Relaxed structures from a DFT study of SiH3(NiPr2) adsorbed on fluorinated β-Ga2O3(010), with 2.9 terminal F and 8.7 bridging F per nm²

They can include metastable forms and reference structures, such as a clean host or a free molecule. Learned potentials proposed many of the starting structures, and made any amorphous part.

A slab (C6F32Ga48H17NO56Si), relaxed in r2SCAN+rVV10 with the first 48 atoms held:
161
Lattice="11.595 0 0 -2.9132 11.8541 0 0 0 31" pbc="T T F"
F 0.421 1.846 5.002
F 6.207 1.847 5.006
F 2.45 10.017 5.001
F 8.243 10.016 5
F 1.438 5.93 5.186
F 7.235 5.929 5.186
F 4.337 5.929 5.371
F 10.134 5.93 5.371
Ga 0.072 5.023 6.224
Ga 5.868 5.022 6.224
Ga 2.802 6.839 6.224
Ga 8.6 6.838 6.224
F 1.545 0.019 6.572
F 7.342 0.02 6.572
Ga 1.179 1.976 6.566
Ga 6.975 1.976 6.567
O 1.456 3.825 6.609
F 4.438 3.794 6.647
O 7.253 3.825 6.608
F 10.237 3.793 6.646
O 1.418 8.035 6.608
O 7.216 8.034 6.609
F -1.565 8.067 6.646
F 4.232 8.066 6.645
Ga 1.692 9.885 6.566
Ga 7.489 9.884 6.566
F 1.327 11.842 6.574
F 7.125 11.844 6.573
O 0.003 5.939 7.832
O 2.871 5.923 7.832
O 5.801 5.938 7.832
O 8.669 5.922 7.832
O 2.711 2.022 7.922
O 8.508 2.022 7.923
Ga 2.882 4.02 7.894
Ga 8.68 4.019 7.893
Ga -0.009 7.841 7.893
Ga 5.79 7.84 7.894
O 0.161 9.838 7.921
O 5.959 9.839 7.92
Ga 4.268 1.071 8.055
Ga 10.066 1.071 8.054
O 0.104 1.823 8.086
O 5.9 1.823 8.087
O 2.77 10.037 8.085
O 8.567 10.038 8.085
Ga -1.396 10.79 8.053
Ga 4.402 10.79 8.053
Ga 5.765 4.844 9.315
Ga -0.034 4.851 9.321
Ga 2.907 7.016 9.317
Ga 8.712 7.01 9.323
O 4.158 3.968 9.37
O 9.957 3.969 9.374
O -1.282 7.898 9.376
O 4.514 7.893 9.374
O 1.54 3.85 9.468
O 7.335 3.842 9.471
O 1.34 8.024 9.472
O 7.135 8.006 9.467
O 4.266 0.077 9.612
O 10.066 0.055 9.584
Ga 1.347 1.857 9.559
Ga 7.133 1.852 9.566
Ga 1.531 10.019 9.569
Ga 7.331 9.998 9.558
O -1.393 11.8 9.584
O 4.413 11.797 9.586
Ga 2.984 4.078 10.881
Ga 8.785 4.068 10.893
O 0.063 5.885 10.853
O 5.862 5.861 10.858
O 2.814 5.995 10.859
O 8.609 5.982 10.861
Ga -0.105 7.802 10.895
Ga 5.692 7.774 10.886
O 2.792 2.082 10.99
O 8.594 2.081 10.982
O 0.089 9.791 10.993
O 5.888 9.765 10.981
Ga 10.163 1.077 11.123
O 5.973 1.948 11.091
O 0.168 1.968 11.072
O 2.692 9.934 11.094
O 8.507 9.884 11.072
Ga -1.49 10.777 11.123
Ga 4.319 10.775 11.128
Ga 4.363 1.072 11.189
O 4.219 4.1 12.364
O 10.021 4.123 12.376
Ga 5.859 4.832 12.378
Ga 0.05 4.885 12.388
Ga 2.813 7.023 12.381
Ga 8.62 6.979 12.399
O -1.348 7.739 12.374
O 4.459 7.741 12.368
Ga 1.44 1.914 12.547
O 1.605 3.935 12.502
O 7.425 3.905 12.525
O 7.066 7.933 12.526
O 1.253 7.958 12.522
O 1.458 0.01 12.609
Ga 7.255 1.891 12.567
Ga 7.237 9.938 12.551
Ga 1.443 9.986 12.6
O 4.392 11.847 12.618
O 7.234 11.841 12.609
O 4.34 0.044 12.741
F 5.748 2.141 13.804
O 8.683 2.1 13.85
F -0.108 2.159 13.802
Ga 3.095 3.98 13.846
F 3.003 9.673 13.771
O 5.828 9.722 13.847
F 8.784 9.71 13.81
O 0.004 9.751 13.849
O 2.815 2.141 13.853
Ga 8.939 3.949 13.887
F 0.094 5.942 13.886
F 2.782 5.941 13.867
F 5.879 5.918 13.854
F 8.581 5.912 13.895
Ga -0.261 7.907 13.882
Ga 5.553 7.878 13.873
Ga 10.084 0.909 14.214
Ga -1.391 10.947 14.215
Ga 4.472 10.922 14.227
Ga 4.231 1.008 14.365
F 0.006 0.011 15.075
F 3.115 11.744 15.153
F -0.134 11.839 15.305
F 5.909 11.819 15.263
F 3.817 4.155 15.44
F 9.653 4.08 15.482
F 4.926 7.714 15.5
F -0.977 7.757 15.47
H 6.444 4.273 15.826
H 4.571 1.65 15.904
H 6.471 5.905 16.499
H 7.745 2.016 16.587
C 6.614 4.851 16.739
H 7.649 4.708 17.058
H 7.034 0.606 17.381
H 4.613 4.644 17.422
C 7.619 1.514 17.548
Si 4.424 1.976 17.461
H 3.092 2.595 17.5
C 5.611 4.427 17.806
H 8.604 1.209 17.907
H 4.5 0.604 17.995
N 5.655 2.964 18.044
C 6.941 2.429 18.555
H 7.586 3.298 18.698
H 5.67 6.273 18.899
C 5.79 5.208 19.103
H 6.783 5.067 19.534
H 6.132 0.863 19.821
H 5.045 4.911 19.842
C 6.755 1.756 19.91
H 7.721 1.447 20.314
H 6.283 2.436 20.619

A slab (C6F32Ga48H17NO56Si), relaxed in r2SCAN+rVV10 with the first 48 atoms held:
161
Lattice="11.595 0 0 -2.9132 11.8541 0 0 0 31" pbc="T T F"
F 0.421 1.846 5.002
F 6.207 1.847 5.006
F 2.45 10.017 5.001
F 8.243 10.016 5
F 1.438 5.93 5.186
F 7.235 5.929 5.186
F 4.337 5.929 5.371
F 10.134 5.93 5.371
Ga 0.072 5.023 6.224
Ga 5.868 5.022 6.224
Ga 2.802 6.839 6.224
Ga 8.6 6.838 6.224
F 1.545 0.019 6.572
F 7.342 0.02 6.572
Ga 1.179 1.976 6.566
Ga 6.975 1.976 6.567
O 1.456 3.825 6.609
F 4.438 3.794 6.647
O 7.253 3.825 6.608
F 10.237 3.793 6.646
O 1.418 8.035 6.608
O 7.216 8.034 6.609
F -1.565 8.067 6.646
F 4.232 8.066 6.645
Ga 1.692 9.885 6.566
Ga 7.489 9.884 6.566
F 1.327 11.842 6.574
F 7.125 11.844 6.573
O 0.003 5.939 7.832
O 2.871 5.923 7.832
O 5.801 5.938 7.832
O 8.669 5.922 7.832
O 2.711 2.022 7.922
O 8.508 2.022 7.923
Ga 2.882 4.02 7.894
Ga 8.68 4.019 7.893
Ga -0.009 7.841 7.893
Ga 5.79 7.84 7.894
O 0.161 9.838 7.921
O 5.959 9.839 7.92
Ga 4.268 1.071 8.055
Ga 10.066 1.071 8.054
O 0.104 1.823 8.086
O 5.9 1.823 8.087
O 2.77 10.037 8.085
O 8.567 10.038 8.085
Ga -1.396 10.79 8.053
Ga 4.402 10.79 8.053
Ga 5.764 4.845 9.316
Ga -0.035 4.85 9.321
Ga 2.906 7.016 9.317
Ga 8.711 7.01 9.323
O 4.158 3.969 9.372
O 9.956 3.969 9.375
O -1.283 7.898 9.376
O 4.513 7.892 9.374
O 1.539 3.85 9.468
O 7.334 3.842 9.471
O 1.339 8.023 9.472
O 7.134 8.005 9.467
O 4.265 0.076 9.611
O 10.064 0.055 9.584
Ga 1.346 1.857 9.559
Ga 7.132 1.853 9.566
Ga 1.53 10.018 9.568
Ga 7.33 9.998 9.558
O -1.395 11.8 9.584
O 4.412 11.797 9.586
Ga 2.982 4.078 10.882
Ga 8.783 4.068 10.893
O 0.06 5.885 10.854
O 5.861 5.861 10.86
O 2.812 5.995 10.859
O 8.607 5.982 10.86
Ga -0.106 7.802 10.895
Ga 5.69 7.774 10.887
O 2.79 2.083 10.99
O 8.591 2.082 10.982
O 0.087 9.791 10.992
O 5.886 9.765 10.981
Ga 10.16 1.077 11.123
O 5.97 1.948 11.091
O 0.165 1.968 11.072
O 2.691 9.932 11.093
O 8.505 9.882 11.072
Ga -1.492 10.776 11.122
Ga 4.316 10.774 11.127
Ga 4.361 1.072 11.187
O 4.214 4.103 12.368
O 10.015 4.124 12.381
Ga 5.854 4.835 12.383
Ga 0.046 4.885 12.388
Ga 2.811 7.022 12.382
Ga 8.618 6.981 12.398
O -1.349 7.74 12.373
O 4.458 7.738 12.369
Ga 1.435 1.913 12.546
O 1.6 3.934 12.502
O 7.42 3.905 12.527
O 7.063 7.933 12.525
O 1.25 7.957 12.521
O 1.454 0.009 12.608
Ga 7.252 1.89 12.567
Ga 7.233 9.937 12.55
Ga 1.44 9.984 12.598
O 4.389 11.845 12.618
O 7.231 11.839 12.609
O 4.336 0.042 12.738
O 2.81 2.138 13.849
F 5.744 2.139 13.803
O 8.681 2.098 13.845
F -0.113 2.158 13.805
Ga 3.086 3.98 13.849
F 3.001 9.67 13.768
O 5.826 9.722 13.849
F 8.78 9.707 13.81
O 0.001 9.751 13.848
Ga 8.927 3.95 13.889
F 0.088 5.94 13.888
F 2.778 5.942 13.868
F 5.879 5.916 13.864
F 8.579 5.917 13.893
Ga -0.264 7.907 13.882
Ga 5.55 7.877 13.875
Ga 10.078 0.907 14.214
Ga -1.396 10.944 14.214
Ga 4.468 10.92 14.228
Ga 4.225 1.005 14.359
F -0.001 0.008 15.074
F 3.108 11.739 15.151
F -0.143 11.838 15.303
F 5.9 11.822 15.265
F 9.588 4.084 15.504
F 3.783 4.151 15.453
F 4.908 7.718 15.496
F -0.975 7.758 15.472
H 4.563 1.645 15.894
H 6.359 4.29 15.921
H 7.699 2.055 16.636
H 6.327 5.904 16.633
C 6.496 4.848 16.851
H 7.528 4.725 17.185
H 6.996 0.604 17.361
Si 4.357 1.913 17.454
H 3.016 2.513 17.47
H 4.489 4.576 17.495
C 7.561 1.515 17.573
H 4.438 0.527 17.949
H 8.544 1.214 17.942
C 5.486 4.372 17.889
N 5.557 2.903 18.089
C 6.846 2.377 18.602
H 7.468 3.254 18.791
H 5.487 6.185 19.039
C 5.624 5.117 19.212
H 6.611 4.981 19.659
H 6.047 0.746 19.789
C 6.65 1.647 19.925
H 4.871 4.783 19.927
H 7.614 1.343 20.336
H 6.149 2.288 20.651

A slab (C6F32Ga48H17NO56Si), relaxed in r2SCAN+rVV10 with the first 48 atoms held:
161
Lattice="11.595 0 0 -2.9132 11.8541 0 0 0 31" pbc="T T F"
F 0.421 1.846 5.002
F 6.207 1.847 5.006
F 2.45 10.017 5.001
F 8.243 10.016 5
F 1.438 5.93 5.186
F 7.235 5.929 5.186
F 4.337 5.929 5.371
F 10.134 5.93 5.371
Ga 0.072 5.023 6.224
Ga 5.868 5.022 6.224
Ga 2.802 6.839 6.224
Ga 8.6 6.838 6.224
F 1.545 0.019 6.572
F 7.342 0.02 6.572
Ga 1.179 1.976 6.566
Ga 6.975 1.976 6.567
O 1.456 3.825 6.609
F 4.438 3.794 6.647
O 7.253 3.825 6.608
F 10.237 3.793 6.646
O 1.418 8.035 6.608
O 7.216 8.034 6.609
F -1.565 8.067 6.646
F 4.232 8.066 6.645
Ga 1.692 9.885 6.566
Ga 7.489 9.884 6.566
F 1.327 11.842 6.574
F 7.125 11.844 6.573
O 0.003 5.939 7.832
O 2.871 5.923 7.832
O 5.801 5.938 7.832
O 8.669 5.922 7.832
O 2.711 2.022 7.922
O 8.508 2.022 7.923
Ga 2.882 4.02 7.894
Ga 8.68 4.019 7.893
Ga -0.009 7.841 7.893
Ga 5.79 7.84 7.894
O 0.161 9.838 7.921
O 5.959 9.839 7.92
Ga 4.268 1.071 8.055
Ga 10.066 1.071 8.054
O 0.104 1.823 8.086
O 5.9 1.823 8.087
O 2.77 10.037 8.085
O 8.567 10.038 8.085
Ga -1.396 10.79 8.053
Ga 4.402 10.79 8.053
Ga 5.765 4.844 9.315
Ga -0.034 4.85 9.321
Ga 2.906 7.016 9.317
Ga 8.712 7.01 9.323
O 4.158 3.968 9.371
O 9.957 3.969 9.374
O -1.282 7.898 9.376
O 4.514 7.893 9.374
O 1.539 3.85 9.468
O 7.335 3.842 9.471
O 1.339 8.024 9.472
O 7.134 8.005 9.466
O 4.266 0.077 9.611
O 10.065 0.055 9.584
Ga 1.347 1.857 9.559
Ga 7.133 1.852 9.566
Ga 1.531 10.018 9.569
Ga 7.331 9.998 9.558
O -1.394 11.8 9.584
O 4.413 11.797 9.586
Ga 2.984 4.078 10.882
Ga 8.784 4.068 10.893
O 0.062 5.885 10.853
O 5.862 5.861 10.858
O 2.814 5.995 10.858
O 8.609 5.982 10.86
Ga -0.105 7.802 10.895
Ga 5.692 7.774 10.886
O 2.792 2.082 10.99
O 8.593 2.081 10.982
O 0.088 9.791 10.993
O 5.887 9.765 10.981
Ga 10.162 1.077 11.122
O 5.972 1.948 11.091
O 0.168 1.968 11.072
O 2.692 9.934 11.093
O 8.507 9.883 11.072
Ga -1.49 10.777 11.123
Ga 4.318 10.774 11.127
Ga 4.363 1.072 11.189
O 4.218 4.1 12.365
O 10.02 4.123 12.377
Ga 5.858 4.832 12.378
Ga 0.05 4.885 12.388
Ga 2.813 7.022 12.381
Ga 8.62 6.98 12.399
O -1.348 7.739 12.373
O 4.459 7.741 12.368
Ga 1.439 1.913 12.547
O 1.604 3.935 12.502
O 7.424 3.905 12.526
O 7.066 7.933 12.525
O 1.253 7.958 12.521
O 1.458 0.01 12.609
Ga 7.255 1.891 12.567
Ga 7.236 9.938 12.55
Ga 1.443 9.985 12.6
O 4.392 11.846 12.617
O 7.234 11.841 12.609
O 4.34 0.044 12.74
F 5.748 2.14 13.804
O 8.683 2.099 13.849
F -0.109 2.159 13.803
Ga 3.093 3.98 13.847
F 3.003 9.672 13.77
O 5.828 9.722 13.847
F 8.783 9.709 13.809
O 0.004 9.751 13.849
O 2.814 2.14 13.852
Ga 8.936 3.949 13.888
F 0.093 5.941 13.886
F 2.782 5.941 13.867
F 5.879 5.918 13.856
F 8.581 5.913 13.894
Ga -0.262 7.907 13.881
Ga 5.552 7.878 13.872
Ga 10.083 0.908 14.213
Ga -1.391 10.946 14.215
Ga 4.471 10.921 14.227
Ga 4.23 1.007 14.363
F 0.005 0.01 15.074
F 3.115 11.742 15.153
F -0.135 11.839 15.304
F 5.908 11.819 15.263
F 3.807 4.153 15.444
F 9.635 4.082 15.488
F 4.921 7.715 15.498
F -0.977 7.757 15.47
H 6.42 4.285 15.842
H 4.571 1.649 15.9
H 6.432 5.911 16.527
H 7.736 2.033 16.578
C 6.586 4.857 16.759
H 7.622 4.722 17.076
H 7.039 0.61 17.361
H 4.587 4.627 17.443
C 7.617 1.521 17.534
Si 4.419 1.96 17.46
H 3.084 2.572 17.501
C 5.587 4.416 17.824
H 8.606 1.221 17.887
H 4.501 0.584 17.983
N 5.644 2.95 18.049
C 6.936 2.421 18.552
H 7.574 3.294 18.702
H 5.637 6.252 18.934
C 5.762 5.186 19.128
H 6.755 5.045 19.559
H 6.14 0.837 19.803
C 6.759 1.732 19.9
H 5.018 4.878 19.864
H 7.728 1.425 20.297
H 6.284 2.401 20.618

A slab (C6F32Ga48H17NO56Si), relaxed in r2SCAN+rVV10 with the first 48 atoms held:
161
Lattice="11.595 0 0 -2.9132 11.8541 0 0 0 31" pbc="T T F"
F 0.421 1.846 5.002
F 6.207 1.847 5.006
F 2.45 10.017 5.001
F 8.243 10.016 5
F 1.438 5.93 5.186
F 7.235 5.929 5.186
F 4.337 5.929 5.371
F 10.134 5.93 5.371
Ga 0.072 5.023 6.224
Ga 5.868 5.022 6.224
Ga 2.802 6.839 6.224
Ga 8.6 6.838 6.224
F 1.545 0.019 6.572
F 7.342 0.02 6.572
Ga 1.179 1.976 6.566
Ga 6.975 1.976 6.567
O 1.456 3.825 6.609
F 4.438 3.794 6.647
O 7.253 3.825 6.608
F 10.237 3.793 6.646
O 1.418 8.035 6.608
O 7.216 8.034 6.609
F -1.565 8.067 6.646
F 4.232 8.066 6.645
Ga 1.692 9.885 6.566
Ga 7.489 9.884 6.566
F 1.327 11.842 6.574
F 7.125 11.844 6.573
O 0.003 5.939 7.832
O 2.871 5.923 7.832
O 5.801 5.938 7.832
O 8.669 5.922 7.832
O 2.711 2.022 7.922
O 8.508 2.022 7.923
Ga 2.882 4.02 7.894
Ga 8.68 4.019 7.893
Ga -0.009 7.841 7.893
Ga 5.79 7.84 7.894
O 0.161 9.838 7.921
O 5.959 9.839 7.92
Ga 4.268 1.071 8.055
Ga 10.066 1.071 8.054
O 0.104 1.823 8.086
O 5.9 1.823 8.087
O 2.77 10.037 8.085
O 8.567 10.038 8.085
Ga -1.396 10.79 8.053
Ga 4.402 10.79 8.053
Ga -0.036 4.849 9.32
Ga 5.764 4.846 9.318
Ga 2.907 7.016 9.317
Ga 8.713 7.01 9.323
O 4.157 3.969 9.376
O 9.955 3.968 9.372
O -1.283 7.901 9.375
O 4.516 7.891 9.377
O 7.332 3.84 9.471
O 1.54 3.852 9.467
O 1.341 8.025 9.471
O 7.134 8.004 9.467
O 4.265 0.077 9.611
O 10.064 0.053 9.582
Ga 7.132 1.849 9.568
Ga 1.348 1.859 9.554
Ga 1.534 10.018 9.57
Ga 7.33 9.996 9.558
O -1.393 11.803 9.582
O 4.412 11.794 9.59
O 0.061 5.891 10.847
Ga 2.983 4.082 10.889
Ga 8.779 4.065 10.887
O 5.857 5.856 10.866
O 2.816 5.998 10.861
O 8.606 5.98 10.858
Ga -0.105 7.807 10.893
Ga 5.694 7.772 10.89
O 2.791 2.086 10.989
O 8.591 2.078 10.983
O 0.09 9.792 10.991
O 5.889 9.765 10.984
Ga 10.16 1.075 11.12
O 5.972 1.945 11.095
O 0.164 1.969 11.063
O 2.693 9.938 11.096
O 8.509 9.882 11.07
Ga -1.489 10.777 11.118
Ga 4.321 10.776 11.138
Ga 4.361 1.073 11.184
O 4.205 4.107 12.392
O 10.02 4.119 12.361
Ga 5.853 4.825 12.387
Ga 0.041 4.896 12.383
Ga 2.815 7.031 12.38
Ga 8.621 6.973 12.399
O -1.348 7.735 12.373
O 4.463 7.745 12.374
Ga 1.427 1.917 12.533
O 1.595 3.946 12.494
O 7.422 3.899 12.527
O 7.068 7.926 12.524
O 1.254 7.962 12.52
Ga 7.24 9.937 12.549
O 1.461 0.011 12.602
Ga 7.254 1.884 12.576
Ga 1.449 9.985 12.605
O 4.4 11.841 12.633
O 7.241 11.842 12.608
O 4.338 0.046 12.74
F 5.74 2.123 13.804
F -0.108 2.166 13.793
O 2.784 2.154 13.84
F 2.997 9.7 13.778
F 8.783 9.706 13.806
O 0.002 9.752 13.847
O 8.682 2.098 13.86
Ga 8.95 3.943 13.878
Ga 3.051 4 13.861
F 0.096 5.948 13.883
F 5.882 5.909 13.868
F 8.581 5.902 13.893
F 2.782 5.962 13.872
Ga -0.263 7.909 13.881
Ga 5.56 7.872 13.879
O 5.843 9.715 13.851
Ga 10.1 0.915 14.212
Ga -1.394 10.944 14.207
Ga 4.18 1.028 14.333
Ga 4.507 10.919 14.252
F 0.034 0.017 15.069
F 3.257 11.728 15.268
F -0.138 11.841 15.296
F 5.984 11.808 15.277
F 9.766 4.086 15.425
F 3.627 4.143 15.515
F 4.931 7.712 15.504
F -0.989 7.762 15.465
H 4.587 1.607 15.844
H 5.819 4.329 15.919
H 7.542 4.102 16.342
H 8.237 1.979 16.578
C 6.592 4.531 16.66
H 6.715 5.615 16.718
Si 4.554 1.746 17.43
H 3.28 2.457 17.6
C 8.383 2.002 17.657
H 4.543 0.326 17.82
H 4.113 4.671 17.81
H 9.147 1.265 17.913
H 8.762 2.986 17.935
N 5.944 2.511 17.985
C 6.161 3.977 18.017
H 6.822 0.633 18.093
C 7.092 1.653 18.384
C 4.931 4.716 18.53
H 6.972 4.137 18.734
H 5.176 5.77 18.671
H 4.595 4.306 19.484
C 7.27 1.679 19.899
H 8.081 1.009 20.192
H 7.525 2.68 20.252
H 6.357 1.359 20.404

A slab (C6F32Ga48H17NO56Si), relaxed in r2SCAN+rVV10 with the first 48 atoms held:
161
Lattice="11.595 0 0 -2.9132 11.8541 0 0 0 31" pbc="T T F"
F 0.421 1.846 5.002
F 6.207 1.847 5.006
F 2.45 10.017 5.001
F 8.243 10.016 5
F 1.438 5.93 5.186
F 7.235 5.929 5.186
F 4.337 5.929 5.371
F 10.134 5.93 5.371
Ga 0.072 5.023 6.224
Ga 5.868 5.022 6.224
Ga 2.802 6.839 6.224
Ga 8.6 6.838 6.224
F 1.545 0.019 6.572
F 7.342 0.02 6.572
Ga 1.179 1.976 6.566
Ga 6.975 1.976 6.567
O 1.456 3.825 6.609
F 4.438 3.794 6.647
O 7.253 3.825 6.608
F 10.237 3.793 6.646
O 1.418 8.035 6.608
O 7.216 8.034 6.609
F -1.565 8.067 6.646
F 4.232 8.066 6.645
Ga 1.692 9.885 6.566
Ga 7.489 9.884 6.566
F 1.327 11.842 6.574
F 7.125 11.844 6.573
O 0.003 5.939 7.832
O 2.871 5.923 7.832
O 5.801 5.938 7.832
O 8.669 5.922 7.832
O 2.711 2.022 7.922
O 8.508 2.022 7.923
Ga 2.882 4.02 7.894
Ga 8.68 4.019 7.893
Ga -0.009 7.841 7.893
Ga 5.79 7.84 7.894
O 0.161 9.838 7.921
O 5.959 9.839 7.92
Ga 4.268 1.071 8.055
Ga 10.066 1.071 8.054
O 0.104 1.823 8.086
O 5.9 1.823 8.087
O 2.77 10.037 8.085
O 8.567 10.038 8.085
Ga -1.396 10.79 8.053
Ga 4.402 10.79 8.053
Ga -0.033 4.849 9.319
Ga 5.764 4.844 9.317
Ga 2.905 7.02 9.31
Ga 8.716 7.01 9.321
O 4.157 3.969 9.379
O 9.957 3.968 9.373
O -1.281 7.902 9.376
O 4.515 7.892 9.373
O 7.331 3.84 9.471
O 1.542 3.85 9.472
O 1.34 8.031 9.471
O 7.135 8 9.462
O 4.27 0.089 9.63
O 10.066 0.055 9.584
Ga 1.345 1.862 9.564
Ga 7.123 1.853 9.571
Ga 1.528 10.031 9.572
Ga 7.327 9.998 9.551
O -1.393 11.807 9.576
O 4.413 11.8 9.579
O 0.059 5.889 10.848
O 2.811 5.999 10.849
Ga 2.99 4.081 10.894
Ga 8.779 4.064 10.886
O 5.858 5.849 10.867
O 8.609 5.977 10.854
Ga -0.099 7.811 10.895
Ga 5.701 7.764 10.88
O 2.795 2.085 11.002
O 8.589 2.082 10.978
O 0.085 9.803 10.991
O 5.888 9.761 10.97
Ga 10.163 1.081 11.122
O 5.963 1.949 11.104
O 0.172 1.964 11.08
O 2.686 9.94 11.101
O 8.508 9.87 11.06
Ga -1.497 10.777 11.103
Ga 4.317 10.768 11.108
Ga 4.356 1.06 11.243
Ga 2.814 7.061 12.348
O 4.186 4.143 12.42
O 10.012 4.118 12.373
Ga 5.843 4.832 12.396
Ga 0.035 4.889 12.378
Ga 8.625 6.977 12.39
O -1.344 7.736 12.372
O 4.472 7.749 12.356
O 1.58 3.927 12.503
O 7.41 3.901 12.535
O 7.062 7.914 12.511
O 1.246 7.976 12.504
Ga 7.231 9.925 12.528
Ga 1.465 1.899 12.559
Ga 7.245 1.884 12.567
Ga 1.433 10.012 12.614
O 4.407 11.84 12.592
O 7.232 11.828 12.598
O -1.471 11.852 12.595
O 4.339 0.056 12.811
F -0.091 2.132 13.814
F 5.736 2.147 13.825
O 8.692 2.09 13.827
O 2.884 2.153 13.835
F 2.783 6.01 13.831
F 3.011 9.654 13.776
O 5.853 9.705 13.844
F 8.767 9.663 13.794
Ga 8.925 3.942 13.877
Ga 2.987 4.021 13.862
F 0.094 5.936 13.881
F 5.881 5.896 13.899
F 8.583 5.915 13.883
Ga -0.252 7.897 13.879
Ga 5.553 7.862 13.871
O -0.002 9.742 13.86
Ga 10.076 0.891 14.205
Ga -1.438 10.904 14.178
Ga 4.492 10.894 14.182
Ga 4.251 1.031 14.519
F 3.141 11.773 15.051
F 8.624 11.815 15.063
F 5.868 11.824 15.258
F -0.274 11.852 15.255
F 9.553 4.092 15.503
F 4.887 7.729 15.483
F -0.957 7.75 15.474
F 3.113 4.288 15.591
H 5.12 3.316 15.704
H 7.087 1.731 15.959
H 1.734 2.303 16.107
H 1.505 10.573 16.183
H 7.346 3.385 16.491
N 4.374 1.554 16.591
C 6.789 2.469 16.696
C 5.309 2.818 16.651
H 6.001 0.371 17.186
Si 2.635 1.868 17.174
C 1.464 10.881 17.224
C 4.958 0.416 17.471
H 4.033 4.316 17.617
H 5.744 4.661 17.58
H 0.44 10.777 17.577
H 2.151 0.6 17.745
H 7.109 2.134 17.685
C 5.011 3.864 17.725
H 2.081 10.179 17.789
H 2.668 2.846 18.273
H 5.129 3.492 18.74
C 4.899 0.731 18.964
H 5.447 1.631 19.226
H 3.878 0.82 19.338
H 2.45 11.752 19.495

A slab (C6F32Ga48H17NO56Si), relaxed in r2SCAN+rVV10 with the first 48 atoms held:
161
Lattice="11.595 0 0 -2.9132 11.8541 0 0 0 31" pbc="T T F"
F 0.421 1.846 5.002
F 6.207 1.847 5.006
F 2.45 10.017 5.001
F 8.243 10.016 5
F 1.438 5.93 5.186
F 7.235 5.929 5.186
F 4.337 5.929 5.371
F 10.134 5.93 5.371
Ga 0.072 5.023 6.224
Ga 5.868 5.022 6.224
Ga 2.802 6.839 6.224
Ga 8.6 6.838 6.224
F 1.545 0.019 6.572
F 7.342 0.02 6.572
Ga 1.179 1.976 6.566
Ga 6.975 1.976 6.567
O 1.456 3.825 6.609
F 4.438 3.794 6.647
O 7.253 3.825 6.608
F 10.237 3.793 6.646
O 1.418 8.035 6.608
O 7.216 8.034 6.609
F -1.565 8.067 6.646
F 4.232 8.066 6.645
Ga 1.692 9.885 6.566
Ga 7.489 9.884 6.566
F 1.327 11.842 6.574
F 7.125 11.844 6.573
O 0.003 5.939 7.832
O 2.871 5.923 7.832
O 5.801 5.938 7.832
O 8.669 5.922 7.832
O 2.711 2.022 7.922
O 8.508 2.022 7.923
Ga 2.882 4.02 7.894
Ga 8.68 4.019 7.893
Ga -0.009 7.841 7.893
Ga 5.79 7.84 7.894
O 0.161 9.838 7.921
O 5.959 9.839 7.92
Ga 4.268 1.071 8.055
Ga 10.066 1.071 8.054
O 0.104 1.823 8.086
O 5.9 1.823 8.087
O 2.77 10.037 8.085
O 8.567 10.038 8.085
Ga -1.396 10.79 8.053
Ga 4.402 10.79 8.053
Ga 5.765 4.846 9.316
Ga -0.037 4.852 9.323
Ga 2.91 7.015 9.321
Ga 8.703 7.01 9.324
O 4.158 3.969 9.372
O 9.956 3.968 9.376
O -1.285 7.889 9.374
O 4.516 7.89 9.382
O 7.336 3.843 9.467
O 1.539 3.855 9.469
O 1.337 8.016 9.471
O 7.131 8.01 9.474
O 4.261 0.06 9.587
O 10.067 0.056 9.582
Ga 7.143 1.849 9.562
Ga 1.344 1.859 9.558
Ga 1.539 10.004 9.565
Ga 7.327 9.998 9.561
O -1.394 11.8 9.587
O 4.404 11.789 9.602
Ga 2.982 4.085 10.884
Ga 8.782 4.068 10.894
O 0.068 5.877 10.863
O 5.859 5.865 10.856
O 2.813 6 10.868
O 8.61 5.985 10.864
Ga -0.115 7.788 10.892
Ga 5.682 7.779 10.912
O 2.787 2.089 10.98
O 8.592 2.07 10.977
O 0.081 9.776 10.985
O 5.879 9.776 10.983
Ga 4.361 1.087 11.124
Ga 10.168 1.085 11.116
O 0.172 1.975 11.075
O 5.974 1.951 11.08
O 2.705 9.901 11.089
O 8.5 9.892 11.08
Ga -1.493 10.778 11.127
Ga 4.312 10.785 11.168
O 4.211 4.101 12.355
O 10.029 4.113 12.372
Ga 5.86 4.818 12.365
Ga 0.059 4.874 12.399
Ga 2.83 7.019 12.396
Ga 8.606 6.994 12.397
O -1.352 7.741 12.375
O 4.472 7.742 12.413
O 1.614 3.922 12.534
O 7.435 3.894 12.496
O 7.053 7.94 12.547
O 1.259 7.952 12.536
O 1.455 0.021 12.613
O 4.306 0.006 12.615
O 10.14 0.003 12.606
Ga 1.451 1.923 12.55
Ga 7.248 1.895 12.567
Ga 1.422 9.958 12.561
Ga 7.212 9.95 12.552
O 4.328 11.851 12.685
O 8.675 2.113 13.841
F -0.1 2.155 13.815
F 5.679 2.185 13.779
F 2.946 9.734 13.817
F 8.783 9.725 13.805
O -0.007 9.757 13.843
O 5.803 9.772 13.82
O 2.864 2.124 13.853
Ga 3.142 3.973 13.876
Ga 8.935 3.96 13.876
F 5.914 5.809 13.864
F 0.087 5.945 13.89
F 2.791 5.939 13.885
F 8.6 5.919 13.885
Ga -0.268 7.908 13.882
Ga 5.566 7.898 13.944
Ga 4.245 0.933 14.216
Ga 10.071 0.926 14.202
Ga -1.389 10.959 14.217
Ga 4.409 10.917 14.316
F 0.006 0.012 15.085
F 5.703 0.086 15.098
F 2.857 0.014 15.269
F 8.779 0.034 15.282
H 5.228 7.594 15.395
F 3.801 4.128 15.49
F 9.62 4.093 15.481
F -0.947 7.775 15.49
H 7.479 9.146 16.079
F 4.223 10.04 16.134
H 9.004 9.665 16.811
C 8.015 9.253 17.023
H 5.614 7.025 17.408
H 8.175 8.259 17.446
H 7.062 11.108 17.445
H 7.61 0 17.71
Si 4.545 10.393 17.751
C 7.252 10.168 17.976
H 4.107 7.503 18.2
N 5.919 9.616 18.314
C 5.154 7.24 18.372
H 3.32 9.906 18.403
H -2.596 10.986 18.937
H 5.167 6.326 18.968
C 5.895 8.357 19.096
H 6.937 8.047 19.197
C 8.063 10.503 19.223
H 8.318 9.607 19.792
H 7.511 11.181 19.875
C 5.337 8.586 20.498
H 4.281 8.863 20.454
H 5.878 9.384 21.007
H 5.418 7.676 21.095
